Relaxed structures: Zn0.375Cd0.625Se/Hg0.5Zn0.375Cd0.125Se on InP(001)

Each layer is strained to the substrate's lattice, and an alloy is one quasirandom cell.

Bulk Hg0.5Zn0.375Cd0.125Se, strained in its (001) plane (2 Cd, 8 Hg, 16 Se and 6 Zn atoms), relaxed in r2SCAN+rVV10:
32
Lattice="8.3226 0 0 0 8.3226 0 0 0 12.1323" pbc="T T T"
Cd 4.181 4.206 0.701
Hg 8.25 4.222 0.682
Hg 4.191 8.253 0.669
Hg 8.258 8.266 0.675
Se 2.074 4.17 2.241
Se 2.077 8.315 2.244
Se 6.198 4.311 2.384
Se 6.214 8.19 2.389
Hg 6.188 2.088 3.828
Hg 2.186 2.079 3.87
Hg 2.209 6.245 3.91
Zn 6.215 6.251 3.882
Se 8.225 6.23 5.235
Se 0.011 2.081 5.375
Se 4.332 6.244 5.487
Se 4.186 2.082 5.615
Zn 4.202 4.193 6.907
Cd 8.271 4.201 6.894
Zn 4.197 8.292 6.905
Hg 8.247 8.27 6.922
Se 2.181 4.3 8.287
Se 2.191 8.195 8.307
Se 6.136 4.16 8.432
Se 6.105 0.001 8.463
Hg 2.108 2.091 9.776
Zn 6.208 2.092 9.788
Zn 2.115 6.241 9.773
Zn 6.209 6.231 9.78
Se 4.158 6.209 11.134
Se 8.321 6.243 11.06
Se 8.193 2.084 11.216
Se 4.293 2.094 11.287

A superlattice of the two layers (18 Cd, 14 Hg, 48 Se and 16 Zn atoms), relaxed in r2SCAN:
96
Lattice="8.3226 0 0 0 8.3226 0 0 0 36.233" pbc="T T T"
Zn 8.294 0.035 0.834
Cd 4.171 0.038 0.859
Cd 4.174 4.139 0.858
Cd 8.296 4.139 0.853
Se 1.953 0.108 2.283
Se 6.359 0.124 2.327
Se 2.075 4.06 2.427
Se 6.237 4.053 2.473
Zn 2.042 2.041 3.813
Cd 2.029 6.293 3.803
Cd 6.289 6.296 3.825
Zn 6.284 2.044 3.852
Se 4.153 1.951 5.121
Se 0.011 2.073 5.252
Se 4.152 6.34 5.32
Se 0.005 6.229 5.45
Zn 0.005 0.035 6.665
Zn 4.157 0.034 6.653
Zn 0.014 4.103 6.686
Cd 4.163 4.09 6.678
Se 2.082 0.017 7.984
Se 6.24 0.018 7.978
Se 1.968 4.157 8.132
Se 6.367 4.157 8.123
Cd 6.289 2.034 9.65
Cd 2.029 2.032 9.653
Cd 2.031 6.305 9.66
Cd 6.288 6.304 9.656
Se 4.159 2.077 11.155
Se 4.16 6.246 11.207
Se 8.321 1.948 11.297
Se -0.001 6.38 11.349
Cd 0.004 4.139 12.738
Zn 0.004 0.036 12.806
Cd 4.148 0.029 12.784
Cd 4.147 4.132 12.769
Se 6.344 0.105 14.242
Se 1.969 0.113 14.267
Se 6.247 4.054 14.334
Se 2.066 4.048 14.36
Zn 6.277 2.054 15.728
Cd 6.289 6.268 15.738
Zn 2.041 2.054 15.779
Cd 2.033 6.269 15.758
Se 4.177 2.059 17.046
Se 8.297 2.07 17.149
Se 4.168 6.244 17.255
Se 8.313 6.241 17.371
Cd 4.165 4.089 18.727
Hg 4.158 0.063 18.781
Hg 8.254 0.067 18.908
Hg 8.257 4.083 18.903
Se 2.099 0.038 20.415
Se 2.126 4.112 20.373
Se 6.14 4.254 20.482
Se 6.165 8.236 20.522
Zn 6.208 6.234 21.932
Hg 6.204 2.099 22.008
Hg 2.219 6.225 21.976
Hg 2.216 2.089 22.065
Se 8.222 6.219 23.294
Se 0.024 2.079 23.526
Se 4.341 6.237 23.564
Se 4.208 2.077 23.774
Zn 4.217 4.213 24.998
Cd 8.275 4.227 24.994
Hg 8.242 8.228 25.013
Zn 4.206 8.262 24.995
Se 2.197 4.301 26.364
Se 2.2 8.188 26.387
Se 6.137 4.165 26.518
Se 6.102 8.319 26.554
Hg 2.165 2.09 27.842
Zn 2.163 6.235 27.838
Zn 6.201 2.097 27.863
Zn 6.195 6.229 27.853
Se 0.015 6.238 29.061
Se 8.213 2.089 29.234
Se 4.173 6.192 29.233
Se 4.314 2.116 29.399
Hg 8.265 4.233 30.79
Hg 8.25 8.255 30.77
Hg 4.194 8.253 30.878
Cd 4.206 4.22 30.981
Se 2.03 4.213 32.421
Se 2.033 8.284 32.372
Se 6.269 8.154 32.533
Se 6.294 4.347 32.575
Hg 2.042 2.066 33.942
Hg 6.298 2.073 33.902
Hg 2.049 6.275 34.106
Zn 6.288 6.274 34.094
Se 4.17 2.091 35.484
Se 4.292 6.248 35.516
Se 8.32 1.981 35.613
Se 8.202 6.351 35.637
